Relaxed point defects in LiAlSi2As4 (I-4)

Each is one defect in a periodic cell, named by the atoms that it adds and removes. Nearby atoms may have rearranged, and its site needn't be the most stable one. Unless it was free, the lattice is the bulk crystal's, which may come from another functional.

Li in place of one Al atom (Al5As24Li7Si12, charge -1, atomic moments summing to 0.5 μB), relaxed in r2SCAN:
48
Lattice="2.8183 -8.455 -5.4376 2.8183 8.455 -5.4376 8.455 -2.8183 5.4376" pbc="T T T"
Li 5.608 0.017 -10.815
Al 5.653 -2.84 -8.164
Li 5.627 2.71 -8.214
As 4.255 -4.342 -6.759
As 7.053 -1.32 -6.8
As 4.164 1.298 -6.773
Si 5.609 0.012 -5.486
Si 5.678 -5.696 -5.442
Li 2.854 -2.865 -5.407
Li 8.436 -2.801 -5.443
Si 11.244 0.047 -5.394
As 6.989 1.423 -4.156
As 4.382 -7.08 -4.121
As 6.985 -4.233 -4.097
As 12.576 -4.238 -4.066
As 4.344 -1.428 -4.116
As 9.944 -1.44 -4.085
As 4.336 4.229 -4.14
Si 5.643 -8.471 -2.775
Si 5.67 2.823 -2.764
Al 8.42 -5.678 -2.698
Si 5.665 -2.817 -2.697
Al 2.855 -0.001 -2.737
Al 8.477 0.014 -2.74
Al 8.455 5.658 -2.675
Si 11.253 -2.853 -2.647
As 4.136 -4.077 -1.461
As 4.296 1.497 -1.375
As 9.86 -9.752 -1.278
As 6.978 -7.143 -1.328
As 9.834 -4.209 -1.297
As 7.08 -1.48 -1.341
As 1.4 -1.442 -1.326
As 9.866 1.51 -1.316
As 7.026 4.145 -1.32
Li 5.576 -5.574 -0.089
Si 2.86 -2.78 -0.006
Si 8.453 -2.827 0.019
Li 5.653 -0.012 -0.021
Li 11.278 -0.007 -0.012
Si 8.434 2.813 0.024
As 7.068 -4.209 1.336
As 9.785 -1.398 1.345
As 9.727 -6.975 1.36
As 4.194 -1.402 1.35
As 7.116 1.375 1.356
Si 8.428 -5.604 2.72
Si 8.455 -0.014 2.745

Li in place of one Si atom (Al6As24Li7Si11, charge -3), relaxed in r2SCAN:
48
Lattice="2.8183 -8.455 -5.4376 2.8183 8.455 -5.4376 8.455 -2.8183 5.4376" pbc="T T T"
Al 5.718 -2.879 -8.215
Si 8.45 -0.028 -8.14
Al 5.602 2.813 -8.051
As 4.222 -4.302 -6.776
As 7.098 -1.412 -6.773
As 4.236 1.261 -6.676
Si 5.575 -5.74 -5.452
Li 2.836 2.875 -5.46
Li 8.525 -2.872 -5.403
Li 14.081 -2.813 -5.433
Si 5.757 -0.06 -5.403
Li 8.415 2.769 -5.428
Si 5.53 5.686 -5.416
As 4.312 4.25 -4.151
As 6.905 -4.261 -4.122
As 4.303 -1.429 -4.113
As 9.996 -1.434 -4.069
As 6.991 1.332 -4.1
As 4.238 -7.052 -4.01
As 12.66 -4.237 -4.036
Al 8.459 -5.651 -2.776
Al 8.453 0.009 -2.79
Si 5.601 -2.841 -2.722
Si 11.326 -2.835 -2.703
Al 2.828 0.044 -2.704
Li 5.642 2.81 -2.717
Si 11.241 2.824 -2.724
Al 8.426 5.629 -2.656
As 9.906 -9.746 -1.365
As 9.853 -4.143 -1.352
As 7.033 -1.495 -1.361
As 1.376 -1.445 -1.405
As 9.86 1.49 -1.354
As 7.059 -7.122 -1.342
As 4.196 -4.101 -1.273
As 4.14 1.485 -1.327
As 7.109 4.166 -1.323
Li 5.588 0.032 -0.05
Si 8.475 -8.459 -0.001
Li 11.256 -5.642 -0.012
Si 8.434 -2.808 -0.01
Si 8.497 2.919 -0.033
As 7.099 -4.226 1.318
As 4.151 -1.384 1.333
As 9.787 -1.373 1.294
As 7.158 1.432 1.264
As 9.789 -7.043 1.367
Si 8.468 0.047 2.682

Li in place of one Si atom (Al6As24Li7Si11, charge -2, atomic moments summing to 0.5 μB), relaxed in r2SCAN:
48
Lattice="2.8183 -8.455 -5.4376 2.8183 8.455 -5.4376 8.455 -2.8183 5.4376" pbc="T T T"
Al 5.695 -2.866 -8.177
Si 8.449 -0.025 -8.132
Al 5.605 2.812 -8.057
As 4.211 -4.298 -6.76
As 7.127 -1.433 -6.757
As 4.257 1.251 -6.682
Si 5.562 -5.732 -5.429
Li 8.541 -2.933 -5.423
Li 14.08 -2.808 -5.431
Si 5.764 -0.074 -5.407
Si 11.284 -0.007 -5.428
Li 8.419 2.792 -5.444
Si 5.554 5.706 -5.438
As 4.237 4.282 -4.221
As 6.907 -4.264 -4.116
As 9.99 -1.463 -4.077
As 4.313 -1.423 -4.108
As 7.023 1.332 -4.122
As 4.235 -7.063 -4.007
As 12.667 -4.221 -4.025
Al 8.452 -5.647 -2.755
Al 8.455 -0.014 -2.763
Si 5.606 -2.838 -2.723
Si 11.323 -2.839 -2.686
Al 2.826 0.041 -2.709
Li 5.623 2.816 -2.748
Si 11.249 2.833 -2.725
Al 8.468 5.659 -2.67
As 1.37 -1.432 -1.401
As 4.12 1.527 -1.356
As 7.162 4.125 -1.39
As 9.912 -9.737 -1.348
As 7.055 -7.127 -1.332
As 4.198 -4.102 -1.282
As 9.856 -4.146 -1.34
As 7.023 -1.492 -1.349
As 9.86 1.513 -1.342
Li 5.585 0.059 -0.071
Li 11.247 -5.636 0.01
Si 8.432 -2.81 -0.009
Li 11.273 -0.022 -0.041
Si 8.505 2.917 0.012
As 7.099 -4.227 1.313
As 4.152 -1.371 1.331
As 9.772 -1.375 1.305
As 7.147 1.436 1.276
As 9.781 -7.048 1.375
Si 8.462 0.051 2.693

Al in place of one As atom (Al7As23Li6Si12, charge -2), relaxed in r2SCAN:
48
Lattice="2.8183 -8.455 -5.4376 2.8183 8.455 -5.4376 8.455 -2.8183 5.4376" pbc="T T T"
Al 5.666 -2.792 -8.173
Si 8.426 -0.018 -8.195
As 4.244 -4.251 -6.814
As 7.07 -1.366 -6.731
As 4.209 1.319 -6.735
Si 5.601 -5.647 -5.465
Li 2.821 -2.839 -5.398
Li 8.47 -2.836 -5.408
Si 5.641 -0.017 -5.44
Al 4.253 -7.211 -4.267
As 6.965 -4.213 -4.097
As 12.559 -4.24 -4.088
As 4.309 -1.402 -4.063
As 9.97 -1.43 -4.1
As 7.019 1.416 -4.143
As 4.334 4.245 -4.141
Al 2.846 -5.718 -2.827
Si 5.698 2.85 -2.779
Al 8.405 -5.659 -2.7
Si 5.637 -2.838 -2.705
Si 11.275 -2.825 -2.685
Al 8.485 0.004 -2.723
Al 2.849 0.062 -2.666
As 9.881 -9.74 -1.367
As 4.19 -4.136 -1.351
As 4.295 1.597 -1.375
As 7.067 4.173 -1.352
As 7.026 -7.185 -1.326
As 9.865 -4.164 -1.315
As 7.047 -1.484 -1.325
As 9.871 1.523 -1.316
As 1.392 -1.369 -1.243
Li 5.661 -5.611 -0.062
Li 11.03 5.536 -0.105
Si 8.472 -8.433 0.002
Si 2.849 -2.76 0.003
Si 8.464 -2.814 0.011
Li 5.573 -0.009 -0.034
Li 11.27 0.014 0
Si 8.415 2.812 0.016
As 7.152 -4.249 1.34
As 9.788 -1.379 1.347
As 7.075 1.378 1.32
As 9.762 -7.04 1.39
As 4.185 -1.434 1.387
Si 8.507 -5.613 2.745
Al 5.694 -2.813 2.704
Si 8.46 0.044 2.713

Al in place of one As atom (Al7As23Li6Si12, charge -1, atomic moments summing to 0.3 μB), relaxed in r2SCAN:
48
Lattice="2.8183 -8.455 -5.4376 2.8183 8.455 -5.4376 8.455 -2.8183 5.4376" pbc="T T T"
Al 5.669 -2.791 -8.186
Si 8.466 -0.059 -8.165
Al 5.554 2.792 -8.171
As 4.234 -4.255 -6.848
As 7.081 -1.386 -6.73
As 4.17 1.308 -6.693
Si 5.608 -5.662 -5.562
Si 5.656 -0.024 -5.45
Li 8.463 -2.853 -5.376
Si 11.283 0.027 -5.4
Li 2.805 2.849 -5.407
Al 4.329 -7.032 -4.079
As 6.931 -4.264 -4.122
As 12.583 -4.203 -4.092
As 4.314 -1.429 -4.117
As 9.964 -1.424 -4.077
As 7.015 1.415 -4.145
As 4.347 4.248 -4.139
Si 5.697 2.842 -2.78
Al 8.402 -5.672 -2.722
Si 5.622 -2.86 -2.741
Si 11.264 -2.832 -2.676
Al 2.853 0.029 -2.744
Al 8.466 0.004 -2.715
As 4.291 1.545 -1.417
As 9.899 -9.729 -1.313
As 7.035 -7.182 -1.32
As 4.204 -4.157 -1.349
As 9.84 -4.176 -1.328
As 7.022 -1.506 -1.348
As 1.439 -1.432 -1.306
As 9.874 1.523 -1.31
As 7.052 4.172 -1.339
Li 5.663 -5.619 -0.05
Li 11.154 5.568 -0.082
Li 11.27 -5.665 0
Si 2.872 -2.785 0
Si 8.442 -2.818 -0.002
Li 5.597 0.002 -0.046
Si 8.434 2.832 0.013
As 7.12 -4.226 1.35
As 9.766 -1.386 1.329
As 7.091 1.393 1.306
As 9.754 -6.997 1.389
As 4.206 -1.421 1.361
Si 8.457 -5.592 2.744
Al 5.678 -2.797 2.74
Si 8.446 0.036 2.7

Al in place of one Li atom (Al7As24Li5Si12, charge +2), loosely relaxed in r2SCAN:
48
Lattice="2.8183 -8.455 -5.4376 2.8183 8.455 -5.4376 8.455 -2.8183 5.4376" pbc="T T T"
Al 5.691 -2.844 -8.117
Si 8.462 -0.052 -8.126
Al 5.576 2.863 -8.116
As 4.206 -4.302 -6.761
As 4.213 1.333 -6.751
As 7.059 -1.335 -6.73
Si 5.64 -5.634 -5.476
Li 8.427 -2.862 -5.409
Al 14.087 -2.816 -5.435
Si 5.631 0.006 -5.424
Si 11.248 0.004 -5.399
Si 5.63 5.638 -5.393
As 4.293 -7.038 -4.069
As 6.925 -4.253 -4.075
As 12.609 -4.235 -4.076
As 4.297 -1.43 -4.117
As 9.926 -1.436 -4.114
As 6.971 1.427 -4.112
As 4.302 4.204 -4.099
Al 2.855 0.044 -2.761
Si 11.211 2.816 -2.756
Al 8.431 5.585 -2.758
Al 8.471 -5.639 -2.731
Si 5.621 -2.808 -2.72
Si 11.26 -2.772 -2.702
Al 8.437 -0.005 -2.731
Si 5.646 2.81 -2.725
As 9.864 -9.775 -1.358
As 1.403 -1.479 -1.363
As 7.055 -7.142 -1.349
As 4.207 -4.109 -1.329
As 9.888 -4.15 -1.346
As 7.027 -1.489 -1.338
As 4.252 1.486 -1.328
As 9.883 1.477 -1.347
As 7.024 4.15 -1.327
Si 8.46 2.804 -0.053
Li 5.617 -5.647 -0.048
Li 11.265 -5.629 -0.011
Si 8.457 -2.815 -0.032
Li 5.659 0.013 -0.002
Li 11.273 0.013 -0.006
As 9.779 -7.009 1.326
As 7.113 -4.24 1.284
As 4.158 -1.381 1.33
As 9.794 -1.403 1.303
As 7.155 1.409 1.331
Si 8.514 0.009 2.681

Si in place of one Li atom (Al6As24Li5Si13, charge +3), loosely relaxed in r2SCAN:
48
Lattice="2.8183 -8.455 -5.4376 2.8183 8.455 -5.4376 8.455 -2.8183 5.4376" pbc="T T T"
Al 5.723 -2.845 -8.107
Si 8.459 -0.088 -8.114
Al 5.536 2.871 -8.113
As 4.205 -4.288 -6.765
As 7.06 -1.344 -6.702
As 4.21 1.337 -6.741
Si 5.635 -5.636 -5.506
Li 8.398 -2.906 -5.376
Si 14.084 -2.812 -5.433
Si 5.623 0.009 -5.415
Si 11.239 -0.005 -5.365
Li 2.824 2.846 -5.445
Si 5.63 5.643 -5.36
As 4.262 -7.06 -4.094
As 12.645 -4.215 -4.102
As 4.283 -1.431 -4.115
As 9.91 -1.45 -4.113
As 6.975 1.433 -4.122
As 4.305 4.2 -4.09
As 6.875 -4.295 -4.039
Al 2.865 0.072 -2.766
Si 11.179 2.828 -2.765
Al 8.433 5.555 -2.762
Al 8.482 -5.638 -2.731
Si 5.605 -2.796 -2.712
Si 11.266 -2.747 -2.703
Al 8.423 -0.007 -2.738
Si 5.656 2.806 -2.725
As 7.084 -7.168 -1.368
As 9.904 -4.151 -1.36
As 9.889 1.465 -1.361
As 9.891 -9.799 -1.332
As 4.17 -4.087 -1.342
As 7.024 -1.489 -1.338
As 1.378 -1.442 -1.332
As 4.265 1.482 -1.324
As 7.019 4.152 -1.32
Li 5.612 -5.652 -0.094
Si 8.477 2.801 -0.086
Li 11.263 -5.627 -0.014
Si 8.467 -2.81 -0.048
Li 5.685 0.03 0.012
As 9.772 -6.99 1.325
As 7.108 -4.237 1.255
As 4.176 -1.374 1.338
As 9.807 -1.402 1.288
As 7.189 1.431 1.344
Si 8.553 0.009 2.672

Si in place of one Li atom (Al6As24Li5Si13, charge +2, atomic moments summing to 0.4 μB), loosely relaxed in r2SCAN:
48
Lattice="2.8183 -8.455 -5.4376 2.8183 8.455 -5.4376 8.455 -2.8183 5.4376" pbc="T T T"
Si 8.435 -0.062 -8.156
Al 5.545 2.84 -8.15
Al 5.736 -2.832 -8.143
As 4.218 -4.285 -6.795
As 7.062 -1.331 -6.723
As 4.198 1.346 -6.74
Si 5.617 -5.65 -5.516
Li 8.431 -2.87 -5.406
Si 5.611 -0.002 -5.423
Si 11.16 0.109 -5.404
Li 2.815 2.842 -5.409
Li 8.441 2.811 -5.393
Si 5.741 5.553 -5.39
As 4.222 -7.093 -4.143
As 6.898 -4.273 -4.115
As 12.663 -4.185 -4.109
As 4.275 -1.446 -4.116
As 9.911 -1.403 -4.12
As 6.952 1.404 -4.093
As 4.343 4.193 -4.094
Al 8.453 -5.625 -2.756
Si 5.616 -2.836 -2.735
Si 11.269 -2.733 -2.729
Al 2.849 0.022 -2.742
Al 8.42 -0.015 -2.714
Si 5.649 2.796 -2.709
Si 11.234 2.832 -2.716
Al 8.458 5.607 -2.709
As 6.966 -7.064 -1.391
As 4.268 -4.212 -1.362
As 9.888 -4.138 -1.384
As 9.814 -9.688 -1.274
As 1.481 -1.541 -1.273
As 7.012 -1.515 -1.334
As 4.251 1.465 -1.322
As 9.89 1.469 -1.344
As 7.034 4.145 -1.319
Si 8.486 2.813 -0.061
Li 11.253 -5.631 -0.041
Si 8.463 -2.819 -0.025
Li 5.678 0.017 0.014
As 9.762 -6.976 1.333
As 7.133 -4.22 1.337
As 4.19 -1.396 1.35
As 9.792 -1.409 1.328
As 7.177 1.431 1.339
Si 8.507 0.013 2.693
Si 8.434 -2.827 5.319

Si in place of one Al atom (Al15As64Li16Si33, charge +1), relaxed in r2SCAN:
128
Lattice="0 -11.2733 -10.8751 -11.2733 0 -10.8751 11.2733 0 -10.8751" pbc="T T T"
Si 2.815 -11.269 -29.87
As -1.387 -9.89 -28.533
Si 0.037 -11.257 -27.174
Li 2.83 -8.469 -27.168
Li -2.829 -8.448 -27.166
As -4.316 -9.86 -25.842
As 1.343 -9.843 -25.831
As -1.341 -7.071 -25.83
Si 5.652 -8.464 -24.459
Al 2.825 -5.644 -24.451
Si -0.002 -2.833 -24.477
Si 0.001 -8.457 -24.443
Al -2.834 -5.639 -24.448
As -7.056 -9.792 -23.076
As -1.398 -9.788 -23.073
As 4.252 -9.781 -23.072
As -4.252 -7.132 -23.067
As 1.397 -7.124 -23.071
As -1.393 -4.154 -23.082
Si 8.475 -8.49 -21.761
Li 5.639 -5.646 -21.751
Si 2.817 -2.823 -21.751
Li -5.639 -11.268 -21.748
Si -2.816 -8.455 -21.745
Si 2.819 -8.458 -21.746
Li 0.001 -5.635 -21.737
As -9.832 -9.85 -20.404
As -4.14 -9.884 -20.422
As 1.493 -9.879 -20.418
As 7.129 -9.875 -20.424
As -7.126 -7.042 -20.423
As -1.488 -7.035 -20.418
As 4.145 -7.032 -20.423
As -4.138 -4.236 -20.413
As 1.496 -4.241 -20.413
As -1.478 -1.403 -20.426
Si 8.468 -11.267 -19.064
Al -5.623 -8.463 -19.033
Al 0.001 -8.458 -19.029
Al 5.626 -8.453 -19.034
Si -2.813 -5.64 -19.031
Si 2.821 -5.641 -19.028
Si 8.462 -5.647 -18.993
Al -5.636 -2.821 -19.024
Al -0.002 -2.832 -19.025
As 4.218 -9.947 -17.651
As -9.885 -7.026 -17.66
As -4.218 -6.964 -17.653
As -7.051 -9.941 -17.638
As -1.423 -9.946 -17.647
As 1.424 -6.967 -17.649
As 7.052 -6.976 -17.638
As -7.084 -4.332 -17.642
As -1.424 -4.311 -17.643
As 4.22 -4.313 -17.648
As -4.189 -1.308 -17.644
As 1.419 -1.332 -17.64
Si 5.639 -11.271 -16.315
Li -2.822 -8.454 -16.318
Li 2.821 -8.457 -16.318
Si 11.24 -5.659 -16.299
Si -5.636 -5.643 -16.314
Si 0.003 -5.639 -16.32
Si 5.635 -5.636 -16.303
Li -2.813 -2.814 -16.309
Li 2.828 -2.819 -16.309
Li 8.448 -2.822 -16.309
Si 5.643 -0.007 -16.306
As -4.3 -9.854 -14.984
As 1.333 -9.856 -14.995
As -6.953 -7.057 -14.968
As -1.327 -7.062 -14.995
As 4.304 -7.063 -14.981
As -9.938 -4.245 -14.993
As -4.312 -4.211 -14.992
As 1.324 -4.208 -14.995
As 6.967 -4.218 -14.976
As -6.957 -1.432 -14.993
As -1.332 -1.398 -14.991
As 4.312 -1.424 -14.976
Si 0.003 -8.459 -13.615
Si 5.627 -8.451 -13.582
Al -2.817 -5.637 -13.614
Al 2.818 -5.623 -13.606
Si -5.636 -2.822 -13.595
Si 0.007 -2.81 -13.602
Si 5.639 -2.821 -13.589
Al -2.824 0 -13.574
Al 2.835 -0.003 -13.575
As -1.385 -9.799 -12.232
As -4.214 -7.124 -12.2
As 1.386 -7.115 -12.231
As 4.24 -4.15 -12.211
As -7.026 -4.146 -12.204
As -1.406 -4.14 -12.229
As -9.867 -1.502 -12.225
As -4.248 -1.497 -12.202
As 1.394 -1.485 -12.206
As 7.035 -1.489 -12.21
Si 2.803 -8.425 -10.888
Li 0.002 -5.625 -10.89
Li 5.636 -5.627 -10.864
Si -2.814 -2.82 -10.877
Si 2.82 -2.819 -10.882
Si 8.456 -2.82 -10.882
Li -0.002 -0.002 -10.863
Li 5.636 -0.01 -10.867
As -4.124 -4.269 -9.552
As 1.483 -4.239 -9.551
As -7.145 -1.377 -9.55
As -1.437 -7.064 -9.528
As -1.492 -1.402 -9.541
As 4.143 -1.404 -9.539
Si 0.001 -8.458 -8.159
Si 2.808 -5.649 -8.187
Al -5.634 -2.823 -8.156
Al 0.004 -2.81 -8.151
Si -2.815 -0.002 -8.153
Si 2.818 -0.001 -8.156
As -1.416 -4.31 -6.764
As -4.215 -1.331 -6.775
As 1.426 -1.33 -6.771
Li 2.812 -2.824 -5.434
Si 0.001 -0.002 -5.446
As -1.318 -1.435 -4.119
Al -2.814 -0.019 -2.733
Al 2.819 -0.008 -2.737
Li -0.003 -0.012 -0.015

Al in place of one Si atom (Al17As64Li16Si31, charge -1), relaxed in r2SCAN:
128
Lattice="0 -11.2733 -10.8751 -11.2733 0 -10.8751 11.2733 0 -10.8751" pbc="T T T"
Li -0.001 -11.272 -32.612
Al 0.001 -8.456 -29.881
As -1.403 -9.96 -28.499
Si -5.633 -11.271 -27.181
Li 2.806 -8.465 -27.178
Li -2.808 -8.442 -27.181
As -4.302 -9.854 -25.855
As 1.36 -9.904 -25.877
As -1.356 -7.01 -25.879
Al 2.819 -11.27 -24.488
Si -5.628 -8.453 -24.467
Al 0.001 -8.456 -24.462
Si 5.631 -8.46 -24.465
Si 0.006 -2.829 -24.461
Al 2.814 -5.636 -24.441
As -7.034 -9.782 -23.086
As -1.451 -9.818 -23.062
As 4.241 -9.782 -23.079
As -4.241 -7.131 -23.077
As 1.449 -7.094 -23.057
As -1.395 -4.159 -23.083
Si -2.839 -8.501 -21.753
Si 2.839 -8.414 -21.752
Si -2.813 -2.826 -21.757
Li -0.015 -11.262 -21.749
Li 5.637 -11.271 -21.743
Si -8.451 -8.457 -21.742
Si 8.455 -8.455 -21.741
Li -5.637 -5.642 -21.742
Li 0.014 -5.649 -21.739
As -9.78 -9.876 -20.406
As -4.176 -9.877 -20.39
As 1.507 -9.862 -20.438
As 7.136 -9.884 -20.406
As -1.506 -7.054 -20.438
As -7.132 -7.03 -20.405
As 4.179 -7.038 -20.393
As -4.141 -4.242 -20.417
As 1.5 -4.248 -20.418
As -1.492 -1.408 -20.418
Al 0 -8.457 -19.051
Si 2.821 -11.259 -19.039
Al -5.65 -8.463 -19.012
Al 5.652 -8.451 -19.014
Si -2.819 -5.656 -19.038
Si 2.831 -5.639 -19.028
Al -5.637 -2.82 -19.03
Al 0.006 -2.834 -19.04
Al 5.639 -2.819 -19.025
Si -2.8 -0.003 -19.017
Si 2.82 -0.009 -19.021
As -1.419 -9.942 -17.651
As 1.419 -6.968 -17.655
As -1.427 -4.318 -17.656
As 1.419 -1.359 -17.667
As -7.066 -9.948 -17.634
As 4.221 -9.946 -17.643
As -4.223 -6.965 -17.642
As 7.068 -6.963 -17.641
As -9.868 -6.95 -17.626
As -7.058 -4.31 -17.644
As 4.216 -4.305 -17.637
As -4.217 -1.328 -17.647
Li -2.819 -8.455 -16.31
Li 2.816 -8.455 -16.312
Si -5.641 -5.641 -16.304
Si 0.002 -5.637 -16.317
Si 5.644 -5.635 -16.31
Si 11.234 -5.616 -16.306
Li -2.817 -2.821 -16.312
Li 2.82 -2.816 -16.3
Li 8.455 -2.82 -16.299
Si 0.041 -0.021 -16.305
Si 5.634 -0.005 -16.308
As -4.309 -9.853 -14.98
As 1.326 -9.857 -14.981
As -6.97 -7.058 -14.976
As -1.324 -7.058 -14.979
As 4.313 -7.061 -14.984
As -9.945 -4.213 -14.982
As -4.311 -4.215 -14.981
As 1.326 -4.218 -14.977
As 6.961 -4.214 -14.97
As -6.963 -1.424 -14.981
As -1.324 -1.428 -14.984
As 4.319 -1.429 -14.968
Si 0.003 -8.456 -13.588
Al -2.82 -5.635 -13.588
Al 2.824 -5.637 -13.593
Al 8.456 -5.647 -13.612
Si -5.635 -2.818 -13.588
Si -0.002 -2.814 -13.589
Si 5.641 -2.822 -13.593
Al -8.454 -0.005 -13.588
Al -2.814 -0.003 -13.57
Al 8.453 -0.003 -13.59
As -1.398 -9.783 -12.205
As -4.239 -7.13 -12.207
As 1.4 -7.127 -12.204
As -7.028 -4.136 -12.214
As -1.396 -4.147 -12.205
As 4.245 -4.15 -12.207
As -9.878 -1.489 -12.201
As -4.244 -1.498 -12.213
As 1.396 -1.484 -12.208
As 7.032 -1.493 -12.204
Li -5.638 -5.633 -10.875
Li -0.001 -5.636 -10.865
Si -8.451 -2.82 -10.873
Si -2.82 -2.816 -10.875
Si 2.817 -2.817 -10.885
Li -5.636 -0.002 -10.875
As -1.487 -7.037 -9.533
As -4.145 -4.242 -9.545
As 1.496 -4.234 -9.544
As -7.123 -1.396 -9.544
As -1.495 -1.39 -9.546
As 4.143 -1.4 -9.545
Al -0.005 -2.806 -8.168
Si -2.826 0 -8.153
Si -2.814 -5.63 -8.149
Si 2.804 -5.637 -8.142
As -1.418 -4.278 -6.793
As -4.212 -1.332 -6.763
As 1.426 -1.323 -6.784
Li 2.814 -2.816 -5.436
Si -0.001 -0.004 -5.444
As -1.32 -1.423 -4.099

Li in place of one Al atom (Al15As64Li17Si32, charge -2), relaxed in r2SCAN:
128
Lattice="0 -11.2733 -10.8751 -11.2733 0 -10.8751 11.2733 0 -10.8751" pbc="T T T"
Li -0.005 -11.231 -32.568
Li -0.004 -8.453 -29.893
As -1.43 -9.98 -28.548
As 1.298 -9.866 -25.901
As -4.284 -9.84 -25.893
As -1.296 -7.036 -25.901
Al 2.793 -11.263 -24.499
Si -5.613 -8.462 -24.486
Si 0.002 -8.45 -24.505
Al -8.45 -11.258 -24.44
As -7.009 -9.761 -23.093
As -1.393 -9.776 -23.108
As 4.221 -9.779 -23.106
As -4.222 -7.12 -23.104
As 1.394 -7.123 -23.105
As -1.4 -4.141 -23.098
Li -0.001 -11.261 -21.758
Li 5.632 -11.251 -21.752
Si -2.814 -8.456 -21.763
Si 2.814 -8.446 -21.762
Li -5.635 -5.647 -21.754
Li -0.003 -5.634 -21.76
Si -8.44 -8.498 -21.705
Si 8.438 -8.401 -21.703
As -9.758 -9.869 -20.398
As -4.146 -9.867 -20.419
As 1.493 -9.87 -20.42
As 7.13 -9.892 -20.404
As -7.129 -7.011 -20.406
As -1.491 -7.032 -20.424
As 4.145 -7.035 -20.419
As -4.143 -4.246 -20.428
As 1.487 -4.243 -20.423
As -1.518 -1.394 -20.411
Si -8.458 -11.264 -19.093
Si -2.817 -11.266 -19.031
Si 2.819 -11.269 -19.026
Al -0.001 -8.451 -19.032
Al 5.652 -8.457 -19.03
Al -5.653 -8.444 -19.03
Si -8.448 -5.625 -18.969
Si -2.816 -5.634 -19.027
Si 2.818 -5.632 -19.032
Al 0.003 -2.798 -19.039
Si -2.824 -0.008 -18.97
As -7.065 -9.955 -17.66
As -9.846 -6.925 -17.679
As 7.06 -6.94 -17.664
As 1.432 -1.32 -17.665
As -1.419 -9.936 -17.641
As 4.21 -9.935 -17.642
As -4.212 -6.962 -17.643
As 1.416 -6.96 -17.646
As -7.026 -4.274 -17.641
As -1.416 -4.3 -17.648
As 4.21 -4.303 -17.639
As -4.248 -1.354 -17.643
Li 8.489 -8.453 -16.363
Li -8.492 -8.438 -16.356
Si -0.056 -0.017 -16.357
Si -5.639 -11.259 -16.319
Si 0.005 -11.265 -16.303
Li -2.818 -8.448 -16.295
Li 2.812 -8.448 -16.297
Si -5.633 -5.627 -16.31
Si -0.007 -5.636 -16.302
Si 5.637 -5.64 -16.318
Li -8.448 -2.806 -16.301
Li -2.827 -2.819 -16.3
Li 2.8 -2.812 -16.31
As -4.316 -9.846 -14.975
As 1.324 -9.843 -14.962
As -6.988 -7.06 -15.013
As -1.325 -7.058 -14.959
As 4.316 -7.056 -14.975
As -9.961 -4.178 -14.971
As -4.306 -4.22 -14.963
As 1.327 -4.224 -14.967
As 6.965 -4.207 -14.991
As -1.312 -1.451 -14.968
As -6.966 -1.407 -14.963
As 4.31 -1.419 -14.99
Al -2.815 -11.246 -13.575
Si 0 -8.451 -13.557
Si -5.657 -8.438 -13.609
Al 2.813 -5.655 -13.575
Al -8.465 -5.621 -13.621
Al -2.825 -5.643 -13.563
Al 8.479 -5.639 -13.626
Si -11.262 -2.792 -13.573
Si -5.636 -2.813 -13.589
Si -0.008 -2.836 -13.57
Si 5.637 -2.814 -13.596
Al -2.809 -0.004 -13.622
As -1.42 -9.753 -12.173
As -4.267 -7.136 -12.212
As 1.416 -7.144 -12.172
As -1.388 -4.171 -12.17
As -7.046 -4.141 -12.22
As 4.241 -4.142 -12.209
As -9.888 -1.455 -12.168
As -4.228 -1.482 -12.218
As 1.397 -1.484 -12.217
As 7.031 -1.483 -12.207
Li -5.643 -5.621 -10.873
Si -8.454 -2.814 -10.872
Si -2.82 -2.813 -10.871
Si 2.813 -2.811 -10.878
Si 8.457 -2.82 -10.879
Li -5.635 0 -10.876
Li 0.001 -5.666 -10.815
As 4.143 -1.385 -9.554
As -1.516 -7.031 -9.521
As -4.168 -4.209 -9.542
As 1.519 -4.236 -9.532
As -7.106 -1.417 -9.543
As -1.488 -1.384 -9.548
Si -2.814 -5.633 -8.217
Al -5.637 -2.812 -8.153
Al -0.005 -2.829 -8.163
Al 5.636 -2.815 -8.167
As -1.43 -4.306 -6.787
As -4.212 -1.32 -6.766
As 1.415 -1.326 -6.773
Si 0.058 -5.615 -5.485
Li -2.803 -2.81 -5.437
Si 5.633 -0.001 -5.438
As -1.327 -1.405 -4.091
